Relaxed point defects in RaBaO4 (P21/m)

Each is one defect in a periodic cell, named by the atoms that it adds and removes. Nearby atoms may have rearranged, and its site needn't be the most stable one. Unless it was free, the lattice is the bulk crystal's, which may come from another functional.

Ba in place of one O atom (Ba9O31Ra8, charge +2), loosely relaxed in r2SCAN+rVV10:
48
Lattice="-8.6638 -5.4314 -0.0446 8.6638 -5.4314 0.0446 0.0134 -5.4314 8.6917" pbc="T T T"
O -3.701 -7.017 0.421
O 1.572 -1.436 0.397
O 1.589 -6.767 0.503
O 4.929 -6.696 0.576
Ra 0.957 -4.092 0.717
Ra 1.263 -9.534 0.94
Ba -3.316 -4.033 1.349
Ba -3.223 -9.546 1.464
O -2.858 -6.78 1.621
O 0.635 -6.759 1.629
O 0.647 -1.44 1.557
O 5.867 -6.794 1.714
Ba -5.49 -7.001 2.532
O 2.741 -4.154 2.531
O 3.132 -9.449 2.717
O -0.773 -9.539 2.761
Ba 3.22 -6.773 2.817
O -0.833 -4.099 2.773
Ra -1.131 -12.252 3.575
O -4.952 -9.545 3.607
Ra -1.177 -6.749 3.575
O -1.781 -9.529 3.847
O -1.766 -4.09 3.928
O 1.708 -12.055 4.757
Ba 3.834 -10.108 4.842
O -3.764 -7.01 4.767
O 1.6 -6.832 4.788
O 4.87 -7.329 5.003
Ra 1.173 -4.05 4.977
Ra 0.65 -9.426 5.072
O 0.674 -12.204 5.827
Ba -3.333 -9.417 5.829
O -2.853 -12.099 5.925
O 0.576 -6.697 5.854
O -2.938 -6.55 5.93
Ba 6.232 -9.193 6.376
O -5.865 -9.531 6.858
O 2.473 -9.547 7.013
O -0.761 -9.442 7.097
Ba 3.202 -6.819 7.136
Ba 3.206 -12.297 7.33
O -0.226 -14.84 7.425
O 3.85 -9.524 7.58
O -4.935 -9.544 8.006
Ra -1.075 -6.758 7.974
Ra -1.001 -12.087 8.066
O -1.698 -9.436 8.219
O -1.236 -14.868 8.522

Ba in place of one O atom (Ba9O31Ra8, charge +1, atomic moments summing to 0.9 μB), relaxed in r2SCAN+rVV10:
48
Lattice="-8.6638 -5.4314 -0.0446 8.6638 -5.4314 0.0446 0.0134 -5.4314 8.6917" pbc="T T T"
O -3.709 -7.02 0.435
O 1.58 -1.423 0.369
O 1.604 -6.767 0.493
O 4.93 -6.703 0.579
Ra 0.988 -4.068 0.717
Ra 1.242 -9.535 0.897
Ba -3.307 -4.019 1.379
Ba -3.226 -9.54 1.478
O 0.643 -1.429 1.535
O -2.873 -6.772 1.638
O 0.677 -6.76 1.641
O 5.877 -6.783 1.712
Ba -5.5 -7.005 2.511
O 2.745 -4.175 2.547
O 3.101 -9.583 2.657
O -0.746 -9.533 2.763
Ba 3.208 -6.809 2.822
O -0.798 -4.091 2.78
Ra -1.184 -12.237 3.633
O -4.943 -9.57 3.62
Ra -1.175 -6.743 3.578
O -1.761 -9.503 3.843
O -1.721 -4.1 3.944
O 1.705 -12.063 4.741
O -3.737 -7.048 4.745
Ba 3.854 -10.133 4.821
O 1.529 -6.814 4.752
O 4.554 -7.647 4.867
Ra 1.164 -4.049 4.986
Ra 0.658 -9.43 5.086
O 0.693 -12.206 5.834
Ba -3.298 -9.449 5.854
O 0.541 -6.688 5.851
O -2.939 -6.556 5.92
O -2.619 -11.957 6.048
Ba 6.173 -9.042 6.367
O -5.856 -9.528 6.87
O 2.477 -9.547 7.001
O -0.731 -9.383 7.138
Ba 3.263 -6.828 7.068
Ba 3.222 -12.296 7.314
O -0.266 -14.837 7.4
O 3.817 -9.559 7.654
O -4.924 -9.518 8.02
Ra -1.084 -6.709 7.957
Ra -0.993 -12.052 8.091
O -1.677 -9.387 8.256
O -1.261 -14.844 8.509

O in place of one Ra atom (Ba8O33Ra7, charge -2), loosely relaxed in r2SCAN+rVV10:
48
Lattice="-8.6638 -5.4314 -0.0446 8.6638 -5.4314 0.0446 0.0134 -5.4314 8.6917" pbc="T T T"
O -3.714 -6.81 0.63
O 1.67 -6.768 0.553
Ra 1.048 -4.086 0.632
O 1.672 -1.404 0.554
O 4.949 -6.792 0.674
Ba -3.287 -4.086 1.346
Ba -3.367 -9.516 1.357
O -0.739 -9.516 1.416
O 0.729 -6.578 1.686
O 0.73 -1.593 1.686
O -2.783 -6.786 1.785
O 5.881 -6.817 1.829
O 2.747 -9.518 2.521
O 2.763 -4.085 2.583
O -0.313 -9.517 2.75
Ba 3.216 -6.869 2.827
Ba -5.444 -6.734 2.779
O -0.655 -4.087 2.771
O -4.884 -9.517 3.63
Ra -1.066 -12.286 3.673
O -1.532 -9.517 3.692
O 3.725 -9.518 3.656
Ra -1.065 -6.749 3.674
O -1.764 -4.087 3.755
O 1.724 -12.236 4.858
O 1.724 -6.797 4.857
Ra 1.177 -9.514 5.042
O -3.684 -6.847 5
O 4.981 -6.755 5.046
Ra 1.16 -4.087 5.05
Ba 5.303 -9.517 5.742
Ba -3.113 -9.516 5.764
O 0.724 -12.255 5.955
O 0.722 -6.778 5.953
O -2.69 -12.255 6.126
O -2.691 -6.778 6.125
O -5.697 -9.517 6.757
O 2.757 -9.517 6.938
O 7.808 -9.517 6.917
O -0.599 -9.515 7.039
Ba 3.298 -12.315 7.307
Ba 3.297 -6.72 7.307
O -4.697 -9.517 7.844
O 6.69 -9.517 7.901
O 3.726 -9.518 8.044
Ra -0.911 -12.513 8.147
Ra -0.911 -6.52 8.145
O -1.556 -9.517 8.176

O in place of one Ra atom (Ba8O33Ra7, charge -4), relaxed in r2SCAN+rVV10:
48
Lattice="-8.6638 -5.4314 -0.0446 8.6638 -5.4314 0.0446 0.0134 -5.4314 8.6917" pbc="T T T"
O -6.956 -6.842 0.539
O -3.684 -6.807 0.624
O 1.709 -6.772 0.566
O 4.984 -6.798 0.664
Ra 1.095 -4.092 0.698
O -0.544 -9.479 0.854
Ba -3.12 -9.522 1.323
Ba -3.211 -4.098 1.361
O 0.774 -6.597 1.707
O 0.767 -1.595 1.72
O -2.754 -6.799 1.781
O 5.907 -6.817 1.827
O -0.685 -9.502 2.344
O 2.777 -9.51 2.435
O 2.841 -4.082 2.611
O -0.625 -4.153 2.737
Ba 3.25 -6.85 2.808
Ba -5.422 -6.743 2.773
O -4.76 -9.481 3.613
O 3.758 -9.507 3.561
Ra -1.073 -12.017 3.703
Ra -1.079 -7.021 3.703
O -1.704 -4.098 3.743
O -1.312 -9.589 4.551
O 1.761 -6.744 4.84
O 1.747 -12.237 4.87
Ra 1.138 -9.493 4.987
O -3.718 -6.839 4.989
O 4.945 -6.734 5.048
Ra 1.078 -4.073 4.989
Ba 5.257 -9.502 5.597
Ba -3.212 -9.483 5.905
O 0.763 -6.722 5.939
O 0.756 -12.233 5.979
O -2.767 -6.732 6.146
O -2.77 -12.266 6.166
O -5.845 -9.508 6.847
O 7.753 -9.503 6.8
O 2.783 -9.51 6.923
Ba 3.299 -12.274 7.312
O -0.419 -9.186 7.275
Ba 3.289 -6.737 7.314
O 6.543 -9.505 7.661
O -4.906 -9.522 7.996
O 3.737 -9.523 8.071
Ra -0.862 -6.449 8.141
Ra -0.852 -12.596 8.151
O -1.495 -9.49 8.255

O in place of one Ra atom (Ba8O33Ra7, charge -3, atomic moments summing to 0.9 μB), loosely relaxed in r2SCAN+rVV10:
48
Lattice="-8.6638 -5.4314 -0.0446 8.6638 -5.4314 0.0446 0.0134 -5.4314 8.6917" pbc="T T T"
O 0.495 -9.502 0.269
O -6.962 -6.89 0.596
O 1.704 -6.687 0.642
O -3.715 -6.839 0.702
O 4.948 -6.736 0.747
Ra 1.042 -4.07 0.707
O -0.486 -9.502 1.202
Ba -3.299 -4.073 1.398
Ba -3.198 -9.502 1.53
O -2.761 -6.763 1.835
O 0.737 -6.579 1.765
O 0.736 -1.565 1.765
O 5.904 -6.812 1.878
O 2.7 -9.504 2.537
O 2.806 -4.072 2.613
Ba -5.455 -6.728 2.835
Ba 3.208 -6.848 2.881
O -0.661 -4.071 2.856
O -4.886 -9.506 3.7
O 3.68 -9.504 3.671
Ra -1.098 -12.214 3.766
Ra -1.101 -6.796 3.761
O -1.832 -4.073 3.769
O -1.412 -9.505 3.86
O 1.711 -12.231 4.912
O 1.706 -6.784 4.916
Ra 1.053 -9.509 5.021
O -3.707 -6.828 5.055
O 4.953 -6.752 5.097
Ra 1.133 -4.074 5.104
Ba -3.078 -9.505 5.788
Ba 5.211 -9.507 5.753
O 0.723 -12.266 6.018
O 0.716 -6.754 6.022
O -2.737 -12.253 6.194
O -2.73 -6.759 6.194
O -5.689 -9.506 6.793
O 7.648 -9.502 6.848
O 2.7 -9.505 6.981
O -0.594 -9.539 7.14
Ba 3.293 -12.29 7.378
Ba 3.293 -6.722 7.38
O -4.756 -9.505 7.937
O 6.593 -9.502 7.885
O 3.694 -9.504 8.097
Ra -0.871 -12.539 8.186
Ra -0.867 -6.459 8.19
O -1.554 -9.501 8.271

O in place of one Ra atom (Ba8O33Ra7, charge -5, atomic moments summing to 0.9 μB), loosely relaxed in r2SCAN+rVV10:
48
Lattice="-8.6638 -5.4314 -0.0446 8.6638 -5.4314 0.0446 0.0134 -5.4314 8.6917" pbc="T T T"
O 1.68 -1.436 0.524
O -3.582 -6.79 0.57
O 1.73 -6.794 0.608
O 4.99 -6.802 0.679
Ra 1.095 -4.124 0.674
O -0.516 -9.539 0.867
Ba -3.11 -9.544 1.347
Ba -3.195 -4.083 1.353
O 0.791 -6.608 1.746
O 0.746 -1.64 1.665
O -2.759 -6.796 1.812
O 5.916 -6.82 1.857
O -0.672 -9.536 2.356
O 2.818 -9.488 2.399
O 2.859 -4.097 2.587
Ba -5.396 -6.738 2.674
O -0.623 -4.158 2.728
Ba 3.256 -6.845 2.828
O 3.78 -9.492 3.542
O -4.75 -9.515 3.598
Ra -1.042 -7.027 3.745
O -1.693 -4.097 3.743
Ra -1.031 -12.032 3.768
O -1.323 -9.583 4.558
O 1.885 -12.263 4.664
O 1.746 -6.732 4.842
Ra 1.147 -9.601 4.995
O -3.694 -6.845 4.979
O 4.929 -6.746 5.037
Ra 1.081 -3.962 4.998
Ba 5.259 -9.519 5.597
Ba -3.221 -9.468 5.903
O 0.76 -6.684 5.951
O -2.757 -6.734 6.147
O -2.819 -12.274 6.18
O 0.553 -12.109 6.267
O -5.849 -9.52 6.849
O 7.718 -9.515 6.809
O 2.8 -9.49 6.921
Ba 3.163 -12.265 7.218
O -0.414 -9.033 7.276
Ba 3.266 -6.742 7.28
O 6.512 -9.518 7.676
O -4.907 -9.534 7.995
O 3.728 -9.507 8.089
Ra -0.887 -6.457 8.141
Ra -0.886 -12.626 8.225
O -1.478 -9.474 8.222

O in place of one Ba atom (Ba7O33Ra8, charge -2), loosely relaxed in r2SCAN+rVV10:
48
Lattice="-8.6638 -5.4314 -0.0446 8.6638 -5.4314 0.0446 0.0134 -5.4314 8.6917" pbc="T T T"
O 1.272 -6.792 0.212
O 1.698 -1.36 0.482
O 5.229 -6.78 0.571
O -3.823 -6.928 0.663
Ra 1.113 -9.428 0.813
Ra 1.118 -4.158 0.815
O 3.929 -6.795 1.188
O 0.491 -6.789 1.47
Ba -3.436 -9.668 1.59
O -7.948 -6.79 1.556
O 6.253 -6.786 1.648
Ba -3.438 -3.879 1.595
O -2.847 -6.765 1.778
O 2.754 -9.606 2.744
O 2.752 -3.973 2.749
O -0.674 -9.515 2.829
O -0.668 -4.052 2.831
Ba -5.397 -6.79 2.859
Ra -1.066 -6.784 3.619
Ra -1.058 -12.217 3.757
O -4.948 -9.233 3.819
O 3.717 -9.767 3.861
O -1.658 -9.497 3.938
O -1.663 -4.069 3.932
O 1.606 -12.215 4.816
O 1.689 -6.791 4.772
Ra 1.151 -9.437 5.017
O 4.945 -6.788 4.99
Ra 1.158 -4.131 5.026
O -3.707 -6.783 5.061
O 0.641 -12.219 5.948
Ba -3.264 -9.481 5.859
Ba 5.397 -9.528 5.91
O 0.714 -6.792 5.908
O -2.777 -12.22 6.096
O -2.707 -6.789 6.161
O -5.919 -9.523 6.983
O 2.733 -9.502 7.013
Ba 3.165 -12.224 7.237
O -0.7 -9.531 7.18
O 7.969 -9.487 7.218
Ba 3.276 -6.797 7.164
Ra -0.869 -6.797 7.958
Ra -1.24 -12.222 8.065
O 3.759 -9.557 8.083
O -4.891 -9.519 8.053
O -1.666 -15.003 8.312
O -1.68 -9.448 8.312

O in place of one Ba atom (Ba7O33Ra8, charge -4), loosely relaxed in r2SCAN+rVV10:
48
Lattice="-8.6638 -5.4314 -0.0446 8.6638 -5.4314 0.0446 0.0134 -5.4314 8.6917" pbc="T T T"
O 5.216 -6.797 0.34
O 1.576 -6.798 0.363
O 1.618 -1.371 0.424
Ra 1.087 -9.467 0.774
O -3.88 -6.285 0.763
Ra 1.054 -4.12 0.752
O 6.43 -6.795 1.198
O -8.005 -6.813 1.52
O 0.676 -6.815 1.545
Ba -3.478 -3.681 1.62
O -2.918 -6.885 1.739
Ba 5.171 -4.511 1.685
O 2.721 -9.612 2.741
O 2.682 -4.015 2.681
O -0.69 -9.54 2.789
Ba -5.407 -6.815 2.811
O -0.739 -4.113 2.763
O 4.794 -6.749 3.095
Ra -1.237 -12.25 3.573
Ra -1.14 -6.836 3.576
O -5.044 -9.263 3.775
O 3.683 -9.824 3.859
O -1.627 -9.539 3.941
O -1.657 -4.118 3.931
O 1.659 -6.794 4.634
O 4.924 -6.766 4.583
O 1.608 -12.226 4.817
O -3.773 -7.14 4.938
Ra 1.141 -9.468 4.987
Ra 1.115 -4.125 4.962
O 0.681 -6.789 5.765
O 0.566 -12.194 5.885
Ba -3.259 -9.74 5.856
Ba 5.38 -9.265 5.903
O -2.764 -6.725 5.943
O -3.021 -12.339 6.704
O -5.982 -9.469 6.936
O 2.73 -9.5 7.013
O -0.681 -14.856 7.142
O -0.686 -9.544 7.106
Ba 3.311 -12.22 7.184
Ba 3.236 -6.759 7.189
Ra -0.939 -6.76 7.727
O -4.98 -9.43 8.033
Ra -1.141 -12.189 8.145
O 3.691 -9.5 8.148
O -1.598 -14.978 8.329
O -1.624 -9.419 8.272

O in place of one Ba atom (Ba7O33Ra8, charge -3, atomic moments summing to 0.9 μB), relaxed in r2SCAN+rVV10:
48
Lattice="-8.6638 -5.4314 -0.0446 8.6638 -5.4314 0.0446 0.0134 -5.4314 8.6917" pbc="T T T"
O 1.5 -6.795 0.334
O 1.666 -1.363 0.417
O 5.181 -6.821 0.503
O -3.799 -6.457 0.59
Ra 1.086 -9.447 0.777
Ra 1.078 -4.136 0.774
O -7.968 -6.8 1.506
O 0.553 -6.802 1.474
O 6.327 -6.818 1.452
Ba -3.404 -3.806 1.593
O -2.881 -6.876 1.68
Ba 5.252 -4.439 1.673
O 2.767 -9.569 2.696
O 2.763 -4.02 2.681
O -0.676 -9.558 2.804
Ba -5.392 -6.793 2.768
O -0.695 -4.077 2.79
O 4.721 -6.768 3.449
Ra -1.164 -6.826 3.576
Ra -1.115 -12.245 3.723
O 3.721 -9.829 3.808
O -4.956 -9.195 3.756
O -1.632 -9.544 3.938
O -1.638 -4.094 3.935
O 1.368 -6.798 4.48
O 3.997 -6.759 4.592
O 1.614 -12.231 4.756
Ra 1.188 -9.44 4.986
O -3.775 -6.841 5.007
Ra 1.175 -4.163 4.967
O 0.714 -6.794 5.827
O 0.697 -12.22 5.929
Ba -3.257 -9.58 5.856
Ba 5.411 -9.452 5.895
O -2.708 -6.796 6.037
O -2.809 -12.257 6.113
O -5.926 -9.501 6.949
O 2.776 -9.489 7.022
O -0.661 -9.521 7.128
Ba 3.287 -12.226 7.242
O 7.985 -9.488 7.192
Ba 3.358 -6.78 7.218
Ra -0.945 -6.788 7.879
Ra -1.174 -12.22 8.001
O -4.932 -9.421 8.048
O 3.766 -9.493 8.131
O -1.666 -14.982 8.278
O -1.632 -9.454 8.27

O in place of one Ba atom (Ba7O33Ra8, charge -5, atomic moments summing to 0.9 μB), loosely relaxed in r2SCAN+rVV10:
48
Lattice="-8.6638 -5.4314 -0.0446 8.6638 -5.4314 0.0446 0.0134 -5.4314 8.6917" pbc="T T T"
O 1.574 -6.803 0.343
O 5.233 -6.793 0.325
O 1.586 -1.334 0.422
O -3.847 -6.225 0.749
Ra 1.192 -4.118 0.672
Ra 1.09 -9.453 0.767
O 6.439 -6.8 1.196
O -8.014 -6.792 1.538
O 0.692 -6.802 1.539
Ba -3.453 -3.69 1.61
O -2.918 -6.866 1.73
Ba 5.201 -4.536 1.761
O 2.749 -9.651 2.689
O -0.795 -9.528 2.743
Ba -5.403 -6.854 2.767
O -0.748 -4.102 2.779
O 2.657 -4.05 2.75
O 4.728 -6.84 3.071
Ra -1.276 -12.26 3.61
Ra -1.144 -6.827 3.573
O 3.713 -9.885 3.802
O -5.061 -9.268 3.832
O -1.623 -9.532 3.977
O -1.662 -4.116 3.967
O 1.565 -6.787 4.552
O 4.878 -6.82 4.557
O 1.596 -12.259 4.781
Ra 1.122 -9.486 4.914
O -3.775 -7.157 4.939
Ra 1.105 -4.133 4.987
O 0.683 -6.799 5.758
O 0.564 -12.227 5.86
Ba -3.282 -9.746 5.891
O -2.771 -6.681 5.933
Ba 5.311 -9.267 5.966
O -2.968 -12.266 6.646
O 2.671 -9.582 6.81
O -5.983 -9.48 6.954
O -0.662 -14.869 7.139
O -0.692 -9.546 7.09
Ba 3.292 -12.171 7.155
Ba 3.261 -6.865 7.235
Ra -0.939 -6.773 7.724
O -4.982 -9.411 8.051
Ra -1.139 -12.185 8.158
O -1.606 -9.416 8.274
O -1.541 -14.987 8.355
O 3.86 -9.167 8.515
